Relaxed surfaces of Fe3Si2O8 (P21/c)

Miller indices refer to the conventional cell with roughly a = 5.9 Å, b = 4.9 Å, c = 10.3 Å, beta = 91.1°. A slab's termination, or an adsorbate's site, needn't be the most stable one. Unless it was free, the lattice is the bulk crystal's, which may come from another functional.

A (100) slab (12 Fe, 32 O and 8 Si atoms), relaxed in r2SCAN:
52
Lattice="4.806 0 0 0 10.1189 0 0 0 25.2551" pbc="T T F"
O 0.981 3.093 7.161
O 1.42 8.153 7.161
Si 0.266 4.054 8.215
Si 2.136 9.114 8.215
O 1.547 0.518 8.315
Fe 2.264 2.346 8.335
O 3.467 3.997 8.288
O 0.854 5.578 8.314
Fe 0.137 7.406 8.335
O 3.74 9.056 8.289
O 1.04 3.432 9.637
O 1.362 8.491 9.637
Fe 2.377 5.046 9.677
Fe 0.024 10.106 9.678
O 3.508 1.717 9.882
O 3.699 6.777 9.882
O 1.113 1.074 11.068
O 3.857 4.54 11.081
O 1.289 6.133 11.069
O 3.35 9.6 11.081
Si 2.716 0.983 11.157
Fe 0.009 2.789 11.245
Si 4.492 6.043 11.157
Fe 2.393 7.848 11.245
O 3.338 1.865 12.385
O 3.871 6.925 12.386
O 0.936 3.336 12.87
O 1.468 8.396 12.87
Fe 2.413 2.413 14.011
Fe 4.797 7.472 14.01
Si 0.314 4.219 14.098
Si 2.09 9.278 14.098
O 1.456 0.661 14.174
O 3.517 4.128 14.186
O 0.949 5.721 14.174
O 3.694 9.187 14.187
O 1.107 3.484 15.373
O 1.298 8.544 15.373
Fe 4.782 0.156 15.577
O 3.444 1.77 15.618
Fe 2.429 5.215 15.578
O 3.767 6.829 15.618
Fe 4.669 2.856 16.92
O 3.952 4.684 16.941
Fe 2.542 7.915 16.92
O 3.259 9.743 16.941
Si 2.67 1.147 17.04
O 1.066 1.205 16.966
Si 4.54 6.207 17.04
O 1.339 6.265 16.967
O 3.386 2.109 18.094
O 3.825 7.168 18.094

A (100) slab with H added as an adsorbate (24 Fe, 1 H, 64 O and 16 Si atoms, net moment 0.7 μB), relaxed in r2SCAN with the first 72 atoms held:
105
Lattice="9.6121 0 0 0 10.1189 0 0 0 25.2551" pbc="T T F"
O 0.981 3.093 5.911
O 5.787 3.093 5.911
O 1.42 8.153 5.911
O 6.226 8.153 5.911
O 3.467 3.997 7.038
O 8.273 3.997 7.038
Si 0.266 4.054 6.965
Si 5.072 4.054 6.965
Si 2.136 9.114 6.965
O 3.74 9.056 7.039
Si 6.942 9.114 6.965
O 8.546 9.056 7.039
O 1.547 0.518 7.065
O 6.353 0.518 7.065
Fe 2.264 2.346 7.085
Fe 7.07 2.346 7.085
O 0.854 5.578 7.064
O 5.66 5.578 7.064
Fe 0.137 7.406 7.085
Fe 4.943 7.406 7.085
O 1.04 3.432 8.387
O 5.846 3.432 8.387
Fe 2.377 5.046 8.427
Fe 7.183 5.046 8.427
O 1.362 8.491 8.387
O 6.168 8.491 8.387
Fe 0.024 10.106 8.428
Fe 4.83 10.106 8.428
O 3.508 1.717 8.632
O 8.314 1.717 8.632
O 3.699 6.777 8.632
O 8.505 6.777 8.632
O 1.113 1.074 9.818
O 5.919 1.074 9.818
O 3.857 4.54 9.831
O 8.663 4.54 9.831
O 1.289 6.133 9.819
O 6.095 6.133 9.819
O 3.35 9.6 9.831
O 8.156 9.6 9.831
Si 2.716 0.983 9.907
Si 7.522 0.983 9.907
Si 4.492 6.043 9.907
Si 9.298 6.043 9.907
Fe 0.009 2.789 9.995
Fe 4.815 2.789 9.995
Fe 2.393 7.848 9.995
Fe 7.199 7.848 9.995
O 3.338 1.865 11.135
O 8.144 1.865 11.135
O 3.871 6.925 11.136
O 8.677 6.925 11.136
O 0.936 3.336 11.62
O 5.742 3.336 11.62
O 1.468 8.396 11.62
O 6.274 8.396 11.62
Fe 2.413 2.413 12.761
Fe 7.219 2.413 12.761
Si 0.314 4.219 12.848
Si 5.12 4.219 12.848
Fe 4.797 7.472 12.76
Fe 9.603 7.472 12.76
Si 2.09 9.278 12.848
Si 6.896 9.278 12.848
O 1.456 0.661 12.924
O 6.262 0.661 12.924
O 3.517 4.128 12.936
O 8.323 4.128 12.936
O 0.949 5.721 12.924
O 5.755 5.721 12.924
O 3.694 9.187 12.937
O 8.5 9.187 12.937
O 1.088 3.489 14.135
O 5.967 3.511 14.1
O 1.294 8.542 14.122
O 6.108 8.539 14.122
Fe 4.767 0.091 14.337
Fe 9.559 0.158 14.319
Fe 2.414 5.213 14.32
Fe 7.223 5.247 14.308
O 8.22 1.762 14.374
O 3.758 6.804 14.38
O 8.572 6.826 14.369
O 3.385 1.804 14.499
Fe 4.756 2.915 15.633
O 5.812 1.194 15.723
Fe 9.411 2.874 15.654
O 3.928 4.659 15.731
O 8.725 4.691 15.707
O 1.321 6.239 15.73
O 6.126 6.241 15.729
Fe 2.512 7.877 15.675
Fe 7.325 7.907 15.666
O 8.029 9.749 15.703
Si 2.591 1.094 15.775
Si 7.43 1.143 15.787
O 0.997 1.212 15.751
Si 4.522 6.187 15.804
Si 9.327 6.208 15.797
O 3.179 9.714 15.782
O 8.115 2.126 16.843
O 3.807 7.144 16.864
O 8.621 7.174 16.852
O 3.247 2.018 16.996
H 3.378 1.652 17.873

A (100) slab with H added as an adsorbate (24 Fe, 1 H, 64 O and 16 Si atoms, net moment 0.4 μB), relaxed in r2SCAN with the first 72 atoms held:
105
Lattice="9.6121 0 0 0 10.1189 0 0 0 25.2551" pbc="T T F"
O 0.981 3.093 5.911
O 5.787 3.093 5.911
O 1.42 8.153 5.911
O 6.226 8.153 5.911
O 3.467 3.997 7.038
O 8.273 3.997 7.038
Si 0.266 4.054 6.965
Si 5.072 4.054 6.965
Si 2.136 9.114 6.965
O 3.74 9.056 7.039
Si 6.942 9.114 6.965
O 8.546 9.056 7.039
O 1.547 0.518 7.065
O 6.353 0.518 7.065
Fe 2.264 2.346 7.085
Fe 7.07 2.346 7.085
O 0.854 5.578 7.064
O 5.66 5.578 7.064
Fe 0.137 7.406 7.085
Fe 4.943 7.406 7.085
O 1.04 3.432 8.387
O 5.846 3.432 8.387
Fe 2.377 5.046 8.427
Fe 7.183 5.046 8.427
O 1.362 8.491 8.387
O 6.168 8.491 8.387
Fe 0.024 10.106 8.428
Fe 4.83 10.106 8.428
O 3.508 1.717 8.632
O 8.314 1.717 8.632
O 3.699 6.777 8.632
O 8.505 6.777 8.632
O 1.113 1.074 9.818
O 5.919 1.074 9.818
O 3.857 4.54 9.831
O 8.663 4.54 9.831
O 1.289 6.133 9.819
O 6.095 6.133 9.819
O 3.35 9.6 9.831
O 8.156 9.6 9.831
Si 2.716 0.983 9.907
Si 7.522 0.983 9.907
Si 4.492 6.043 9.907
Si 9.298 6.043 9.907
Fe 0.009 2.789 9.995
Fe 4.815 2.789 9.995
Fe 2.393 7.848 9.995
Fe 7.199 7.848 9.995
O 3.338 1.865 11.135
O 8.144 1.865 11.135
O 3.871 6.925 11.136
O 8.677 6.925 11.136
O 0.936 3.336 11.62
O 5.742 3.336 11.62
O 1.468 8.396 11.62
O 6.274 8.396 11.62
Fe 2.413 2.413 12.761
Fe 7.219 2.413 12.761
Si 0.314 4.219 12.848
Si 5.12 4.219 12.848
Fe 4.797 7.472 12.76
Fe 9.603 7.472 12.76
Si 2.09 9.278 12.848
Si 6.896 9.278 12.848
O 1.456 0.661 12.924
O 6.262 0.661 12.924
O 3.517 4.128 12.936
O 8.323 4.128 12.936
O 0.949 5.721 12.924
O 5.755 5.721 12.924
O 3.694 9.187 12.937
O 8.5 9.187 12.937
O 5.915 3.49 14.126
O 1.322 8.555 14.144
O 6.111 8.562 14.135
Fe 9.569 0.114 14.233
O 1.09 3.496 14.151
Fe 4.824 0.171 14.314
O 8.287 1.766 14.344
Fe 2.425 5.235 14.321
Fe 7.22 5.279 14.303
O 3.419 1.762 14.431
O 3.773 6.821 14.376
O 8.568 6.876 14.372
Fe 9.42 3.042 15.628
O 5.951 1.227 15.728
Fe 4.729 2.881 15.686
O 3.95 4.676 15.703
O 8.647 4.782 15.723
O 1.312 6.246 15.722
O 6.132 6.283 15.735
Fe 2.538 7.887 15.664
Fe 7.323 7.941 15.677
O 3.351 9.707 15.736
O 8.136 9.746 15.673
Si 7.558 1.153 15.771
Si 4.531 6.201 15.807
Si 9.32 6.271 15.801
O 1.148 1.112 15.887
Si 2.832 1.109 15.872
H 0.693 0.978 16.738
O 8.36 2.037 16.846
O 3.489 2.08 16.933
O 3.794 7.14 16.866
O 8.639 7.246 16.861

A (100) slab (24 Fe, 64 O and 16 Si atoms), relaxed in HSE06+D4 with the first 72 atoms held:
104
Lattice="9.6121 0 0 0 10.1189 0 0 0 25.2551" pbc="T T F"
O 0.981 3.093 5.911
O 5.787 3.093 5.911
O 1.42 8.153 5.911
O 6.226 8.153 5.911
O 3.467 3.997 7.038
O 8.273 3.997 7.038
Si 0.266 4.054 6.965
Si 5.072 4.054 6.965
Si 2.136 9.114 6.965
O 3.74 9.056 7.039
Si 6.942 9.114 6.965
O 8.546 9.056 7.039
O 1.547 0.518 7.065
O 6.353 0.518 7.065
Fe 2.264 2.346 7.085
Fe 7.07 2.346 7.085
O 0.854 5.578 7.064
O 5.66 5.578 7.064
Fe 0.137 7.406 7.085
Fe 4.943 7.406 7.085
O 1.04 3.432 8.387
O 5.846 3.432 8.387
Fe 2.377 5.046 8.427
Fe 7.183 5.046 8.427
O 1.362 8.491 8.387
O 6.168 8.491 8.387
Fe 0.024 10.106 8.428
Fe 4.83 10.106 8.428
O 3.508 1.717 8.632
O 8.314 1.717 8.632
O 3.699 6.777 8.632
O 8.505 6.777 8.632
O 1.113 1.074 9.818
O 5.919 1.074 9.818
O 3.857 4.54 9.831
O 8.663 4.54 9.831
O 1.289 6.133 9.819
O 6.095 6.133 9.819
O 3.35 9.6 9.831
O 8.156 9.6 9.831
Si 2.716 0.983 9.907
Si 7.522 0.983 9.907
Si 4.492 6.043 9.907
Si 9.298 6.043 9.907
Fe 0.009 2.789 9.995
Fe 4.815 2.789 9.995
Fe 2.393 7.848 9.995
Fe 7.199 7.848 9.995
O 3.338 1.865 11.135
O 8.144 1.865 11.135
O 3.871 6.925 11.136
O 8.677 6.925 11.136
O 0.936 3.336 11.62
O 5.742 3.336 11.62
O 1.468 8.396 11.62
O 6.274 8.396 11.62
Fe 2.413 2.413 12.761
Fe 7.219 2.413 12.761
Si 0.314 4.219 12.848
Si 5.12 4.219 12.848
Fe 4.797 7.472 12.76
Fe 9.603 7.472 12.76
Si 2.09 9.278 12.848
Si 6.896 9.278 12.848
O 1.456 0.661 12.924
O 6.262 0.661 12.924
O 3.517 4.128 12.936
O 8.323 4.128 12.936
O 0.949 5.721 12.924
O 5.755 5.721 12.924
O 3.694 9.187 12.937
O 8.5 9.187 12.937
O 1.088 3.45 14.096
O 5.894 3.45 14.096
O 1.317 8.509 14.097
O 6.123 8.509 14.097
Fe 4.765 0.134 14.322
Fe 9.571 0.134 14.322
Fe 2.446 5.194 14.323
Fe 7.252 5.194 14.323
O 3.394 1.822 14.399
O 8.2 1.822 14.399
O 3.817 6.881 14.399
O 8.623 6.881 14.399
O 0.995 1.303 15.724
O 5.801 1.303 15.724
Fe 4.625 2.89 15.661
Fe 9.431 2.89 15.661
O 4.113 4.714 15.741
O 8.919 4.714 15.741
O 1.41 6.362 15.725
O 6.216 6.362 15.725
Fe 2.586 7.95 15.66
Fe 7.392 7.95 15.66
O 3.098 9.773 15.741
O 7.904 9.773 15.741
Si 2.603 1.201 15.785
Si 7.409 1.201 15.785
Si 4.608 6.261 15.785
Si 9.414 6.261 15.785
O 3.332 2.173 16.828
O 8.138 2.173 16.828
O 3.879 7.233 16.828
O 8.685 7.233 16.828

A (100) slab with H added as an adsorbate (24 Fe, 1 H, 64 O and 16 Si atoms, net moment 1 μB), relaxed in HSE06+D4 with the first 72 atoms held:
105
Lattice="9.6121 0 0 0 10.1189 0 0 0 25.2551" pbc="T T F"
O 0.981 3.093 5.911
O 5.787 3.093 5.911
O 1.42 8.153 5.911
O 6.226 8.153 5.911
O 3.467 3.997 7.038
O 8.273 3.997 7.038
Si 0.266 4.054 6.965
Si 5.072 4.054 6.965
Si 2.136 9.114 6.965
O 3.74 9.056 7.039
Si 6.942 9.114 6.965
O 8.546 9.056 7.039
O 1.547 0.518 7.065
O 6.353 0.518 7.065
Fe 2.264 2.346 7.085
Fe 7.07 2.346 7.085
O 0.854 5.578 7.064
O 5.66 5.578 7.064
Fe 0.137 7.406 7.085
Fe 4.943 7.406 7.085
O 1.04 3.432 8.387
O 5.846 3.432 8.387
Fe 2.377 5.046 8.427
Fe 7.183 5.046 8.427
O 1.362 8.491 8.387
O 6.168 8.491 8.387
Fe 0.024 10.106 8.428
Fe 4.83 10.106 8.428
O 3.508 1.717 8.632
O 8.314 1.717 8.632
O 3.699 6.777 8.632
O 8.505 6.777 8.632
O 1.113 1.074 9.818
O 5.919 1.074 9.818
O 3.857 4.54 9.831
O 8.663 4.54 9.831
O 1.289 6.133 9.819
O 6.095 6.133 9.819
O 3.35 9.6 9.831
O 8.156 9.6 9.831
Si 2.716 0.983 9.907
Si 7.522 0.983 9.907
Si 4.492 6.043 9.907
Si 9.298 6.043 9.907
Fe 0.009 2.789 9.995
Fe 4.815 2.789 9.995
Fe 2.393 7.848 9.995
Fe 7.199 7.848 9.995
O 3.338 1.865 11.135
O 8.144 1.865 11.135
O 3.871 6.925 11.136
O 8.677 6.925 11.136
O 0.936 3.336 11.62
O 5.742 3.336 11.62
O 1.468 8.396 11.62
O 6.274 8.396 11.62
Fe 2.413 2.413 12.761
Fe 7.219 2.413 12.761
Si 0.314 4.219 12.848
Si 5.12 4.219 12.848
Fe 4.797 7.472 12.76
Fe 9.603 7.472 12.76
Si 2.09 9.278 12.848
Si 6.896 9.278 12.848
O 1.456 0.661 12.924
O 6.262 0.661 12.924
O 3.517 4.128 12.936
O 8.323 4.128 12.936
O 0.949 5.721 12.924
O 5.755 5.721 12.924
O 3.694 9.187 12.937
O 8.5 9.187 12.937
O 1.068 3.443 14.102
O 5.965 3.472 14.058
O 1.312 8.508 14.092
O 6.12 8.509 14.094
Fe 9.554 0.127 14.313
Fe 4.753 0.159 14.314
Fe 2.44 5.187 14.333
Fe 7.242 5.198 14.31
O 8.18 1.794 14.405
O 3.797 6.897 14.394
O 8.611 6.878 14.404
O 3.337 1.833 14.484
Fe 9.374 2.888 15.642
O 5.777 1.217 15.737
O 0.944 1.295 15.735
Fe 4.76 2.952 15.665
O 4.027 4.734 15.742
O 6.181 6.348 15.721
O 1.373 6.367 15.743
Fe 2.556 7.922 15.659
Fe 7.36 7.936 15.657
Si 2.539 1.153 15.759
Si 7.384 1.16 15.789
O 8.897 4.707 15.766
Si 4.572 6.255 15.786
Si 9.382 6.255 15.799
O 3.048 9.749 15.805
O 7.917 9.745 15.759
O 8.096 2.153 16.829
O 3.86 7.235 16.836
O 8.635 7.21 16.844
O 3.184 2.05 16.997
H 3.34 1.638 17.847
